Relaxed point defects in Ga4SnO7 (Pmn21)

Each is one defect in a periodic cell, named by the atoms that it adds and removes. Nearby atoms may have rearranged, and its site needn't be the most stable one. Unless it was free, the lattice is the bulk crystal's, which may come from another functional.

One O vacancy (Ga32O55Sn8, charge +2), loosely relaxed in r2SCAN:
95
Lattice="0 -10.6575 0 0 -5.3287 10.1303 -12.953 0 0" pbc="T T T"
Ga -11.422 -4.342 0.032
Ga -3.213 -1.701 0.002
Ga -9.86 -7.063 0.112
Ga -3.233 -7.044 0.056
Ga -9.795 -1.568 0.177
O -1.609 -0.873 0.449
O -0.081 -8.888 0.478
O -1.598 -6.227 0.469
O -11.39 -6.126 0.465
O -0.044 -3.543 0.477
O -11.513 -0.903 0.451
O -4.732 -0.99 0.641
O -2.984 -8.783 0.736
O -4.738 -6.314 0.704
O -2.991 -3.44 0.683
O -10.004 -3.354 0.802
O -10.258 -8.764 0.859
O -8.526 -0.583 0.953
O -8.351 -7.028 1.2
Sn -0.067 -7.102 1.735
Sn -0.119 -1.767 1.731
Ga -8.944 -8.653 2.133
Ga -4.968 -11.542 2.426
Ga -4.989 -6.256 2.492
Ga -3.348 -3.629 2.511
Ga -3.23 -8.963 2.584
Ga -8.065 -11.508 2.684
Ga -9.674 -3.565 2.663
Ga -8.1 -6.232 2.948
O -4.843 -9.787 3.023
O -8.039 -4.411 2.994
O -4.953 -4.446 2.967
O -6.503 -1.755 3.031
O -1.802 -4.309 3.119
O -7.883 -9.718 3.151
O -1.641 -9.51 3.237
O -3.542 -7.227 3.238
O -3.571 -1.893 3.215
O -6.477 -7.064 3.254
O -11.083 -4.457 3.287
O -9.498 -1.839 3.418
O -9.513 -7.378 3.459
Sn -6.41 -3.527 4.287
Sn -6.279 -8.897 4.439
Ga -1.548 -4.409 4.889
Ga -3.178 -12.317 5.03
Ga -1.418 -9.724 5.019
Ga -3.159 -7.049 5.054
Ga -11.364 -4.466 5.071
Ga -9.92 -7.203 5.247
Ga -9.868 -12.286 5.259
O -1.542 -11.533 5.449
O -1.556 -6.185 5.439
O 0.001 -3.622 5.534
O -11.457 -6.233 5.641
O -4.695 -11.676 5.734
O -4.67 -6.346 5.704
O -11.488 -11.534 5.835
O -12.939 -8.858 5.846
O -2.884 -8.767 5.772
O -8.398 -6.358 5.766
O -2.879 -3.383 5.759
O -8.362 -11.537 5.876
O -10.032 -3.396 5.878
O -9.99 -8.852 6.104
Ga -11.551 -9.826 6.492
Sn -0.227 -12.626 6.847
Sn -0.146 -6.863 6.908
Ga -4.9 -11.589 7.522
Ga -4.903 -6.263 7.483
Ga -7.977 -6.204 7.515
Ga -3.296 -14.29 7.568
Ga -7.966 -11.597 7.624
Ga -3.231 -8.982 7.592
Ga -9.636 -14.286 7.693
Ga -9.376 -8.88 7.876
O -4.861 -9.795 8.019
O -4.912 -4.465 7.965
O -7.992 -4.428 8.03
O -6.425 -12.452 8.121
O -6.45 -7.095 8.064
O -1.819 -4.407 8.237
O -11.153 -15.006 8.309
O -3.528 -12.588 8.344
O -7.911 -9.858 8.317
O -1.752 -9.73 8.273
O -11.032 -9.649 8.328
O -3.523 -7.257 8.303
O -9.354 -12.572 8.475
O -9.29 -7.164 8.522
Sn -6.388 -14.276 9.309
Sn -6.245 -8.852 9.379
Ga -1.608 -15.078 10.029
Ga -11.52 -15.113 10.065
Ga -1.581 -9.776 10.068

One O vacancy (Ga32O55Sn8), relaxed in r2SCAN:
95
Lattice="0 -10.6575 0 0 -5.3287 10.1303 -12.953 0 0" pbc="T T T"
Ga -11.44 -9.779 0.045
Ga -1.575 -9.777 0.006
Ga -11.392 -4.451 0.013
Ga -3.196 -7.039 0.081
Ga -9.794 -1.705 0.104
Ga -3.178 -1.724 0.071
Ga -9.818 -7.103 0.204
O -11.44 -6.236 0.53
O -1.556 -6.234 0.478
O -0.003 -3.605 0.546
O -1.547 -0.922 0.478
O -0.038 -8.935 0.59
O -11.414 -0.904 0.579
O -8.287 -0.969 0.729
O -4.648 -0.962 0.744
O -2.968 -8.765 0.786
O -8.33 -6.313 0.795
O -4.664 -6.279 0.76
O -10.018 -3.432 0.813
O -2.926 -3.443 0.796
O -10.16 -8.777 1.012
Sn -0.046 -7.087 1.778
Sn -0.051 -1.833 1.782
Ga -4.925 -11.576 2.524
Ga -8.005 -11.535 2.504
Ga -4.946 -6.245 2.54
Ga -3.337 -8.965 2.611
Ga -8.039 -6.271 2.569
Ga -9.617 -3.623 2.631
Ga -3.308 -3.645 2.621
Ga -9.84 -9.029 2.872
O -8.084 -9.762 3.046
O -4.959 -9.781 3.022
O -8.009 -4.462 3.044
O -4.937 -4.449 3.032
O -6.48 -7.101 3.107
O -6.476 -1.752 3.075
O -1.836 -9.726 3.219
O -3.539 -7.237 3.323
O -1.811 -4.365 3.283
O -11.121 -4.328 3.295
O -9.37 -1.893 3.341
O -3.541 -1.916 3.331
O -9.423 -7.236 3.398
Sn -6.511 -8.923 4.312
Sn -6.475 -3.566 4.312
Ga -11.254 -9.657 4.772
Ga -1.484 -9.735 4.985
Ga -3.127 -7.01 5.136
Ga -11.407 -4.375 5.07
Ga -1.519 -4.394 5.064
Ga -9.756 -12.322 5.16
Ga -3.154 -12.34 5.15
Ga -9.754 -6.967 5.216
O -11.391 -11.443 5.364
O -12.849 -8.88 5.397
O -1.521 -11.513 5.524
O -1.499 -6.195 5.534
O -11.395 -6.159 5.58
O -12.945 -3.507 5.601
O -4.641 -11.597 5.809
O -2.844 -8.733 5.842
O -4.616 -6.284 5.806
O -8.316 -11.592 5.913
O -10.021 -8.689 5.909
O -8.286 -6.187 5.863
O -10.054 -3.362 5.917
O -2.914 -3.405 5.865
Sn -12.877 -12.298 6.758
Sn -12.909 -7.149 6.768
Ga -4.955 -11.566 7.582
Ga -3.296 -8.974 7.646
Ga -8.018 -6.224 7.646
Ga -4.926 -6.242 7.579
Ga -9.642 -14.293 7.723
Ga -3.31 -14.289 7.68
Ga -8.054 -11.569 7.699
Ga -9.654 -8.966 7.704
O -4.933 -9.767 8.062
O -6.467 -7.092 8.149
O -8.01 -4.433 8.145
O -4.941 -4.448 8.075
O -6.482 -12.415 8.181
O -8.026 -9.767 8.154
O -1.823 -9.731 8.325
O -11.089 -15.084 8.417
O -1.843 -15.05 8.357
O -3.568 -12.566 8.392
O -11.121 -9.743 8.368
O -3.549 -7.259 8.382
O -9.417 -7.234 8.416
O -9.421 -12.6 8.503
Sn -6.451 -14.228 9.401
Sn -6.452 -8.891 9.386
Ga -1.55 -9.771 10.102

One O vacancy (Ga32O55Sn8, charge +1, atomic moments summing to 0.7 μB), loosely relaxed in r2SCAN:
95
Lattice="0 -10.6575 0 0 -5.3287 10.1303 -12.953 0 0" pbc="T T T"
Ga -3.191 -7.054 0.022
Ga -11.415 -4.42 0.021
Ga -9.909 -1.628 0.169
O -1.588 -6.204 0.449
O -1.575 -0.874 0.416
O -0.04 -3.62 0.541
O -11.41 -6.193 0.603
O -4.714 -0.997 0.646
O -11.588 -0.891 0.554
O -2.954 -8.789 0.696
O -4.723 -6.369 0.66
O -2.946 -3.409 0.69
O -0.038 -8.871 0.837
O -10.063 -3.385 0.852
Ga -11.358 -9.754 0.99
O -8.714 -0.583 1.003
O -8.626 -7.472 1.136
Sn -0.185 -1.845 1.771
Sn -0.135 -6.947 1.878
Ga -4.978 -11.591 2.428
Ga -4.952 -6.287 2.447
Ga -3.324 -9.006 2.513
Ga -9.366 -8.824 2.451
Ga -3.322 -3.645 2.509
Ga -8.079 -6.395 2.604
Ga -9.659 -3.695 2.648
Ga -8.101 -11.542 2.685
O -8.007 -4.572 2.719
O -4.938 -4.483 2.9
O -6.526 -1.819 2.932
O -4.943 -9.811 2.957
O -10.953 -9.725 3.037
O -6.466 -7.121 3.095
O -7.942 -9.769 3.213
O -1.854 -9.791 3.16
O -3.526 -7.265 3.216
O -1.83 -4.376 3.179
O -3.6 -1.942 3.251
O -11.035 -4.5 3.435
O -9.447 -7.246 3.527
O -9.336 -2.062 3.49
Sn -6.498 -3.639 4.128
Sn -6.349 -8.926 4.373
Ga -1.521 -9.774 4.923
Ga -11.325 -9.748 4.88
Ga -3.151 -7.021 5.033
Ga -1.538 -4.405 4.958
Ga -3.184 -12.365 5.062
Ga -11.417 -4.444 5.186
Ga -9.776 -12.418 5.291
Ga -9.815 -7.013 5.296
O -11.395 -11.521 5.432
O -12.901 -8.902 5.373
O -1.549 -11.548 5.47
O -1.537 -6.198 5.458
O -0.022 -3.544 5.567
O -4.65 -11.591 5.737
O -4.664 -6.319 5.689
O -8.258 -11.625 5.804
O -2.861 -8.734 5.759
O -11.429 -6.198 5.778
O -2.917 -3.424 5.793
O -10.052 -8.774 5.897
O -8.362 -6.183 5.921
O -10.184 -3.397 6.182
Sn -0.018 -12.361 6.747
Sn -0.11 -7.216 6.775
Ga -4.885 -11.548 7.522
Ga -4.905 -6.203 7.468
Ga -3.201 -14.273 7.636
Ga -7.929 -11.468 7.564
Ga -3.27 -8.933 7.572
Ga -9.652 -8.932 7.734
Ga -8.014 -6.187 7.678
Ga -9.562 -14.185 7.931
O -4.894 -9.742 8.001
O -4.838 -4.428 8.006
O -7.979 -9.684 8.08
O -6.435 -7.026 8.127
O -6.422 -12.353 8.16
O -1.792 -9.7 8.237
O -7.967 -4.402 8.198
O -1.662 -14.894 8.322
O -3.496 -12.54 8.316
O -3.516 -7.205 8.28
O -9.33 -12.364 8.402
O -11.133 -9.684 8.385
O -9.402 -7.196 8.505
Sn -6.369 -8.834 9.303
Sn -6.309 -14.184 9.384
O -10.62 -14.323 9.466
Ga -1.571 -9.759 10.018
Ga -1.448 -15.048 10.112
Ga -10.068 -12.606 10.101
Ga -3.194 -6.998 10.113

One O vacancy (Ga32O55Sn8, charge +2), relaxed in HSE06:
95
Lattice="0 -10.6575 0 0 -5.3287 10.1303 -12.953 0 0" pbc="T T T"
Ga -3.215 -1.707 0.018
Ga -9.862 -7.085 0.088
Ga -3.228 -7.055 0.065
Ga -9.817 -1.602 0.149
O -11.373 -6.135 0.43
O -11.513 -0.908 0.449
O -1.615 -0.878 0.45
O -0.08 -8.905 0.484
O -1.603 -6.227 0.465
O -0.038 -3.576 0.451
O -4.715 -6.334 0.733
O -2.961 -3.426 0.72
O -4.712 -0.998 0.677
O -2.959 -8.771 0.77
O -10.037 -3.373 0.775
O -10.276 -8.763 0.887
O -8.519 -0.666 0.913
O -8.36 -7.047 1.166
Sn -0.065 -7.103 1.717
Sn -0.115 -1.795 1.708
Ga -8.976 -8.633 2.158
Ga -4.959 -11.542 2.447
Ga -4.959 -6.248 2.508
Ga -3.343 -3.618 2.533
Ga -8.067 -11.52 2.636
Ga -3.232 -8.958 2.606
Ga -9.687 -3.567 2.628
Ga -8.06 -6.214 2.842
O -8.048 -4.406 2.926
O -4.841 -9.787 3.025
O -4.945 -4.442 2.961
O -6.502 -1.73 3.03
O -7.899 -9.727 3.095
O -6.466 -7.039 3.232
O -1.836 -4.33 3.161
O -1.662 -9.502 3.272
O -3.551 -7.236 3.274
O -11.089 -4.414 3.292
O -3.588 -1.902 3.254
O -9.468 -1.86 3.408
O -9.449 -7.335 3.459
Sn -6.431 -3.523 4.241
Sn -6.301 -8.891 4.401
Ga -1.557 -4.416 4.917
Ga -1.436 -9.726 5.039
Ga -3.182 -12.326 5.059
Ga -3.156 -7.052 5.079
Ga -11.366 -4.455 5.061
Ga -9.854 -12.299 5.236
Ga -9.88 -7.165 5.238
O -1.553 -11.532 5.455
O -1.559 -6.187 5.456
O -0.003 -3.633 5.535
O -11.434 -6.223 5.611
O -4.643 -6.337 5.741
O -4.673 -11.666 5.77
O -11.468 -11.528 5.785
O -12.946 -8.878 5.846
O -2.885 -8.76 5.799
O -8.388 -6.353 5.826
O -2.871 -3.378 5.793
O -8.377 -11.54 5.881
O -10.046 -3.388 5.885
O -9.986 -8.827 6.065
Ga -11.526 -9.824 6.438
Sn -0.207 -12.615 6.811
Sn -0.118 -6.876 6.878
Ga -4.903 -11.583 7.543
Ga -4.91 -6.253 7.503
Ga -3.302 -14.288 7.59
Ga -7.968 -11.588 7.616
Ga -3.257 -8.972 7.605
Ga -7.978 -6.194 7.557
Ga -9.63 -14.282 7.686
Ga -9.375 -8.876 7.827
O -4.877 -9.791 8.026
O -4.913 -4.461 7.976
O -6.434 -12.434 8.122
O -6.451 -7.08 8.089
O -8 -4.422 8.052
O -11.115 -15.002 8.343
O -7.924 -9.851 8.292
O -1.799 -9.722 8.296
O -11.024 -9.644 8.283
O -3.555 -7.265 8.334
O -1.843 -4.395 8.276
O -3.551 -12.596 8.368
O -9.344 -12.574 8.467
O -9.293 -7.188 8.512
Sn -6.392 -14.257 9.308
Sn -6.266 -8.844 9.377
Ga -11.521 -15.119 10.077
Ga -1.612 -15.086 10.053
Ga -1.591 -9.781 10.071
Ga -11.428 -9.696 10.108

One O vacancy (Ga32O55Sn8, charge +1, atomic moments summing to 0.6 μB), relaxed in HSE06:
95
Lattice="0 -10.6575 0 0 -5.3287 10.1303 -12.953 0 0" pbc="T T T"
Ga -3.179 -1.704 0.045
Ga -9.787 -7.066 0.128
Ga -3.184 -7.056 0.071
Ga -9.779 -1.653 0.138
O -11.415 -6.188 0.362
O -12.947 -3.568 0.4
O -1.564 -0.877 0.443
O -0.02 -8.909 0.511
O -1.562 -6.219 0.459
O -11.414 -0.861 0.501
O -4.662 -6.322 0.73
O -2.916 -3.422 0.749
O -4.672 -1.018 0.723
O -2.912 -8.766 0.791
O -8.323 -6.349 0.814
O -10.054 -3.414 0.753
O -8.305 -0.97 0.83
O -10.127 -8.744 0.889
Sn -0.003 -7.072 1.691
Sn -0.046 -1.805 1.687
Ga -4.947 -11.577 2.49
Ga -4.959 -6.259 2.496
Ga -8.028 -11.552 2.596
Ga -3.252 -8.971 2.62
Ga -8.072 -6.272 2.585
Ga -9.658 -3.606 2.602
Ga -3.334 -3.632 2.557
Ga -9.721 -9.041 2.731
O -4.87 -9.8 3.006
O -8.063 -4.456 3.012
O -4.939 -4.46 2.97
O -8.012 -9.766 3.072
O -6.494 -7.073 3.103
O -6.479 -1.755 3.092
O -1.84 -4.362 3.196
O -1.709 -9.567 3.299
O -3.566 -7.249 3.299
O -11.131 -4.359 3.253
O -3.554 -1.917 3.289
O -9.464 -7.282 3.39
O -9.45 -1.885 3.372
Sn -6.424 -8.9 4.296
Sn -6.474 -3.6 4.262
Ga -11.387 -4.418 5.021
Ga -1.575 -4.422 4.954
Ga -3.18 -12.333 5.098
Ga -1.459 -9.732 5.066
Ga -3.181 -7.054 5.107
Ga -9.84 -12.293 5.192
Ga -9.847 -7.07 5.194
O -1.547 -11.537 5.503
O -1.569 -6.193 5.49
O -0.02 -3.621 5.547
O -11.437 -6.188 5.568
O -11.47 -11.52 5.731
O -4.647 -11.627 5.804
O 0.001 -8.868 5.826
O -2.897 -8.755 5.828
O -8.369 -6.32 5.85
O -4.631 -6.29 5.788
O -2.886 -3.388 5.827
O -8.404 -11.518 5.895
O -10.065 -3.377 5.864
O -9.989 -8.767 5.993
Ga -11.5 -9.807 6.348
Sn -0.17 -12.599 6.831
Sn -0.088 -6.875 6.867
Ga -3.308 -14.292 7.632
Ga -8.004 -11.583 7.639
Ga -4.914 -11.572 7.571
Ga -3.274 -8.969 7.635
Ga -7.985 -6.183 7.589
Ga -4.917 -6.246 7.551
Ga -9.647 -14.265 7.67
Ga -9.375 -8.857 7.757
O -6.453 -12.426 8.119
O -4.879 -9.788 8.078
O -6.462 -7.074 8.118
O -4.908 -4.462 8.053
O -8.02 -4.41 8.074
O -7.911 -9.807 8.213
O -11.011 -9.654 8.213
O -11.117 -15.013 8.342
O -1.816 -15.012 8.3
O -1.802 -9.719 8.3
O -9.392 -12.573 8.439
O -3.544 -12.587 8.38
O -3.54 -7.254 8.36
O -9.349 -7.175 8.464
Sn -6.439 -14.219 9.346
Sn -6.322 -8.859 9.407
Ga -11.403 -9.743 10.047
Ga -11.425 -15.068 10.101
Ga -1.554 -15.077 10.074
Ga -1.562 -9.77 10.071

One O vacancy (Ga32O55Sn8), relaxed in HSE06:
95
Lattice="0 -10.6575 0 0 -5.3287 10.1303 -12.953 0 0" pbc="T T T"
Ga -11.431 -9.773 0.045
Ga -1.575 -9.772 -0.001
Ga -11.393 -4.447 0.015
Ga -3.19 -7.04 0.082
Ga -9.796 -1.707 0.107
Ga -3.176 -1.728 0.071
Ga -9.817 -7.103 0.208
O -11.429 -6.227 0.528
O -1.563 -6.225 0.477
O -0.004 -3.611 0.536
O -1.557 -0.91 0.469
O -0.035 -8.941 0.57
O -11.407 -0.895 0.57
O -8.304 -0.982 0.75
O -2.95 -8.755 0.795
O -8.34 -6.33 0.812
O -4.645 -6.293 0.774
O -10.035 -3.423 0.826
O -2.914 -3.434 0.806
O -4.631 -0.977 0.758
O -10.174 -8.765 1.023
Sn -0.043 -7.092 1.749
Sn -0.051 -1.83 1.751
Ga -4.925 -11.574 2.523
Ga -8.012 -11.537 2.509
Ga -4.937 -6.244 2.539
Ga -3.333 -8.96 2.608
Ga -8.034 -6.271 2.571
Ga -9.62 -3.622 2.632
Ga -3.31 -3.635 2.621
Ga -9.829 -9.017 2.874
O -8.088 -9.771 3.047
O -4.944 -9.786 3.013
O -8.018 -4.466 3.035
O -4.925 -4.455 3.025
O -6.472 -7.09 3.097
O -6.478 -1.739 3.065
O -1.85 -9.717 3.234
O -3.549 -7.246 3.335
O -1.831 -4.352 3.295
O -11.105 -4.319 3.314
O -3.556 -1.919 3.34
O -9.404 -7.237 3.414
O -9.358 -1.905 3.352
Sn -6.506 -8.92 4.285
Sn -6.475 -3.561 4.281
Ga -11.255 -9.66 4.781
Ga -1.487 -9.736 4.984
Ga -3.154 -12.346 5.149
Ga -3.132 -7.02 5.141
Ga -11.407 -4.375 5.074
Ga -1.53 -4.393 5.061
Ga -9.762 -12.33 5.161
Ga -9.759 -6.973 5.221
O -11.384 -11.444 5.351
O -12.853 -8.893 5.384
O -1.533 -11.509 5.516
O -1.518 -6.188 5.528
O -11.392 -6.155 5.573
O -12.951 -3.523 5.59
O -4.626 -11.614 5.821
O -4.607 -6.304 5.823
O -8.335 -11.61 5.923
O -10.034 -8.684 5.921
O -2.831 -8.73 5.854
O -8.306 -6.2 5.88
O -10.07 -3.356 5.931
O -2.907 -3.398 5.874
Sn -12.878 -12.307 6.724
Sn -12.917 -7.154 6.734
Ga -4.946 -11.568 7.581
Ga -3.293 -8.971 7.649
Ga -8.022 -6.224 7.648
Ga -4.926 -6.246 7.581
Ga -9.644 -14.282 7.729
Ga -3.311 -14.285 7.68
Ga -8.055 -11.573 7.692
Ga -9.654 -8.961 7.708
O -8.035 -9.777 8.142
O -4.919 -9.776 8.054
O -6.47 -7.081 8.139
O -4.929 -4.457 8.068
O -8.021 -4.436 8.136
O -6.479 -12.403 8.164
O -1.837 -9.72 8.344
O -11.074 -15.067 8.432
O -1.856 -15.037 8.366
O -3.577 -12.575 8.403
O -11.106 -9.73 8.385
O -3.562 -7.267 8.393
O -9.403 -7.241 8.43
O -9.405 -12.603 8.517
Sn -6.45 -14.224 9.367
Sn -6.452 -8.891 9.353
Ga -1.552 -9.769 10.106

One interstitial H atom (Ga16HO28Sn4), relaxed in r2SCAN with the lattice free:
49
Lattice="0.027 5.3671 5.0935 0.0432 -5.3456 5.0714 12.8842 -0.0527 -15.1571" pbc="T T T"
O 11.066 0.891 -11.826
Ga 11.395 0.874 -10.057
O 11.445 -0.923 -9.554
H 8.235 -0.052 -9.585
O 9.972 1.834 -9.24
Ga 9.621 -3.712 -7.403
Ga 9.619 1.686 -7.397
Ga 8.024 -0.931 -7.304
O 7.945 0.884 -7.068
O 9.419 -1.973 -6.698
O 11.073 0.924 -6.709
O 9.332 3.414 -6.693
Ga 9.838 -1.769 -4.868
Ga 11.393 0.862 -4.938
Ga 9.911 3.584 -4.932
O 11.453 -0.936 -4.461
O 4.637 -0.995 -4.364
O 8.341 -0.966 -4.289
O 10.009 1.903 -4.139
O 8.423 4.435 -4.108
Ga 4.921 -0.923 -2.595
Ga 8.033 -0.924 -2.517
O 4.909 0.872 -2.112
O 6.458 -1.758 -2.009
O 6.455 3.562 -2.002
O 8.013 0.833 -1.887
O 3.569 -1.94 -1.757
Sn 6.391 -3.557 -0.782
Sn 6.344 1.768 -0.771
Ga 1.547 0.909 -0.012
Ga 3.191 -1.709 0.061
Ga 3.175 3.641 0.07
O 1.585 -0.88 0.479
O 4.683 -0.981 0.728
O 2.944 -3.428 0.78
O 2.927 1.924 0.795
Sn 0.066 -1.787 1.772
Ga 4.962 -0.907 2.499
Ga 3.327 -3.638 2.593
Ga 3.33 1.714 2.607
O 4.958 0.884 2.985
O 1.874 -4.389 3.288
O 3.611 -1.93 3.325
O 1.882 0.948 3.3
Ga 1.597 0.917 5.071
O 0.049 -3.596 5.622
O 1.617 -0.872 5.566
O 0.063 1.778 5.621
Sn 0.106 -1.79 6.862
